Relaxed structures from a DFT study of Y on In's site at the coherent twin boundary on (111) in InP (F-43m); a rotation twin

They can include metastable forms, forms that only their symmetry keeps from distorting, and reference structures, such as a clean host or a free molecule. Many lattices were held, and may come from another functional. Learned potentials proposed many of the starting structures, and made any amorphous part.

A periodic cell with the fault and a point defect at one site (119 In, 120 P and 1 Y atoms), relaxed in r2SCAN:
240
Lattice="12.6145 -7.283 0 0 14.566 0 0 0 34.3467" pbc="T T T"
Y 0 0 -0.003
In 8.409 0.001 -0.002
In 4.205 7.283 -0.001
P 6.307 -3.641 2.569
P 10.514 -3.642 2.568
P 4.204 -0.001 2.568
P 8.41 0 2.573
P 2.101 3.641 2.568
P 6.308 3.642 2.569
P 10.512 3.643 2.568
P 0 7.283 2.569
P 4.205 7.283 2.574
P 8.411 7.282 2.568
P 2.103 10.926 2.568
P 0 0 2.686
In 8.411 -4.856 3.426
In 6.307 -1.213 3.429
In 10.513 -1.215 3.429
In 4.205 2.427 3.427
In 8.411 2.429 3.429
In 2.102 6.068 3.429
In 6.309 6.069 3.429
In 0 9.711 3.427
In 4.205 9.712 3.429
In 2.117 -1.222 3.467
In 0 2.444 3.467
In 10.499 6.061 3.467
P 8.41 -4.855 6.002
P 2.116 -1.221 6.033
P 6.309 -1.215 6.004
P 10.513 -1.211 6.004
P 0.001 2.443 6.033
P 4.206 2.428 6.002
P 8.408 2.427 6.004
P 2.102 6.071 6.004
P 6.306 6.068 6.004
P 10.5 6.062 6.033
P 0.001 9.711 6.002
P 4.208 9.71 6.004
In 10.51 -6.067 6.871
In 4.218 -2.434 6.882
In 8.413 -2.427 6.866
In 2.106 1.216 6.87
In 6.307 1.212 6.866
In 10.512 1.216 6.866
In 8.398 4.849 6.882
In 0.001 4.87 6.882
In 4.203 4.856 6.866
In 2.105 8.499 6.866
In 6.309 8.495 6.866
In 0.001 12.136 6.871
P 8.412 -2.427 9.447
P 6.307 1.213 9.447
P 10.512 1.215 9.447
P 4.205 4.855 9.447
P 2.104 8.498 9.447
P 6.309 8.496 9.447
P 10.512 -6.068 9.451
P 4.21 -2.43 9.459
P 2.104 1.214 9.451
P 0.001 4.86 9.459
P 8.406 4.853 9.459
P 0.001 12.138 9.451
In 8.41 -4.855 10.305
In 2.104 -1.214 10.304
In 6.311 -1.213 10.307
In 10.51 -1.211 10.307
In 0.001 2.429 10.304
In 4.206 2.428 10.305
In 8.409 2.425 10.307
In 2.105 6.072 10.307
In 6.305 6.07 10.307
In 10.512 6.069 10.304
In 0.001 9.71 10.305
In 4.207 9.707 10.307
P 8.41 -4.855 12.878
P 2.103 -1.214 12.878
P 6.309 -1.213 12.88
P 10.511 -1.213 12.88
P 0.001 2.428 12.878
P 4.206 2.428 12.878
P 8.41 2.426 12.88
P 2.104 6.07 12.88
P 6.307 6.07 12.88
P 10.513 6.069 12.878
P 0.001 9.71 12.878
P 4.206 9.709 12.88
In 6.308 -3.641 13.735
In 10.513 -3.641 13.734
In 0.001 0 13.734
In 4.205 0 13.734
In 8.41 0 13.739
In 2.103 3.641 13.734
In 6.308 3.642 13.735
In 10.513 3.641 13.734
In 0.001 7.283 13.735
In 4.205 7.283 13.739
In 8.41 7.283 13.734
In 2.103 10.924 13.734
P 6.307 -3.641 16.308
P 10.512 -3.642 16.308
P 0 0 16.308
P 4.205 0 16.308
P 8.41 0 16.312
P 2.103 3.641 16.308
P 6.308 3.642 16.309
P 10.513 3.642 16.308
P 0 7.283 16.309
P 4.205 7.283 16.312
P 8.41 7.283 16.308
P 2.103 10.925 16.308
In 10.512 -6.069 17.165
In 4.205 -2.428 17.165
In 8.41 -2.429 17.165
In 2.103 1.214 17.165
In 6.307 1.214 17.166
In 10.513 1.214 17.165
In 0 4.855 17.165
In 4.205 4.854 17.165
In 8.41 4.855 17.165
In 2.102 8.497 17.165
In 6.308 8.497 17.165
In 0 12.138 17.165
P 10.512 -6.069 19.74
P 4.204 -2.428 19.74
P 8.409 -2.429 19.739
P 2.102 1.214 19.74
P 6.307 1.214 19.739
P 10.513 1.214 19.739
P 0 4.855 19.74
P 4.205 4.854 19.739
P 8.41 4.855 19.74
P 2.101 8.497 19.739
P 6.308 8.497 19.739
P 0 12.138 19.74
In 8.41 -4.856 20.597
In 2.102 -1.214 20.596
In 6.307 -1.213 20.594
In 10.511 -1.214 20.594
In 0 2.427 20.596
In 4.204 2.427 20.597
In 8.41 2.427 20.594
In 2.103 6.069 20.594
In 6.307 6.07 20.594
In 10.512 6.069 20.596
In 0 9.711 20.597
In 4.204 9.71 20.594
P 8.409 -4.855 23.17
P 2.101 -1.214 23.169
P 6.307 -1.212 23.167
P 10.51 -1.215 23.167
P 0 2.427 23.169
P 4.205 2.428 23.17
P 8.411 2.426 23.167
P 2.104 6.068 23.167
P 6.307 6.071 23.167
P 10.512 6.069 23.169
P 0 9.71 23.17
P 4.203 9.709 23.167
In 6.303 -3.64 24.025
In 10.512 -3.641 24.029
In -0.001 0 24.033
In 4.204 -0.001 24.029
In 8.409 0 24.032
In 2.101 3.641 24.029
In 6.31 3.643 24.025
In 10.511 3.642 24.029
In -0.001 7.279 24.025
In 4.204 7.283 24.032
In 8.409 7.282 24.029
In 2.102 10.924 24.029
P 6.298 -3.637 26.604
P 10.512 -3.642 26.609
P 0 0 26.613
P 4.204 0 26.609
P 8.409 0 26.613
P 2.102 3.64 26.609
P 6.316 3.646 26.604
P 10.513 3.642 26.609
P 0 7.273 26.604
P 4.205 7.283 26.613
P 8.41 7.283 26.609
P 2.101 10.925 26.609
In 8.401 -4.85 27.45
In 4.214 2.433 27.45
In 0 9.7 27.45
In 2.103 -1.214 27.469
In 6.305 -1.212 27.468
In 10.511 -1.216 27.468
In 0 2.428 27.47
In 8.412 2.428 27.468
In 2.103 6.066 27.468
In 6.309 6.071 27.468
In 10.512 6.069 27.469
In 4.202 9.711 27.468
P 8.39 -4.844 30.019
P 2.1 -1.213 30.044
P 6.303 -1.212 30.043
P 10.512 -1.219 30.043
P 0 2.425 30.044
P 4.225 2.439 30.019
P 8.414 2.43 30.043
P 2.102 6.064 30.043
P 6.311 6.071 30.043
P 10.514 6.07 30.044
P 0 9.687 30.019
P 4.201 9.713 30.043
In 10.485 -6.054 30.874
In 4.202 -2.426 30.905
In 8.406 -2.425 30.899
In 2.129 1.229 30.874
In 6.312 1.216 30.899
In 10.511 1.209 30.899
In 0 4.852 30.905
In 4.209 4.858 30.899
In 8.413 4.857 30.905
In 2.103 8.492 30.899
In 6.303 8.498 30.899
In 0 12.107 30.874
P 10.423 -6.017 33.44
P 2.191 1.265 33.439
P 0 12.036 33.439
P 4.2 -2.425 33.482
P 8.389 -2.412 33.475
P 6.33 1.224 33.475
P 10.509 1.189 33.475
P 0 4.849 33.482
P 4.224 4.871 33.475
P 8.415 4.858 33.481
P 2.106 8.472 33.475
P 6.284 8.506 33.475
In 6.301 -3.638 34.341
In 10.486 -3.614 34.334
In 4.241 0.009 34.334
In 6.314 3.646 34.341
In 10.502 3.606 34.334
In 2.128 3.667 34.334
In 0 7.275 34.341
In 8.374 7.292 34.334
In 2.113 10.889 34.334
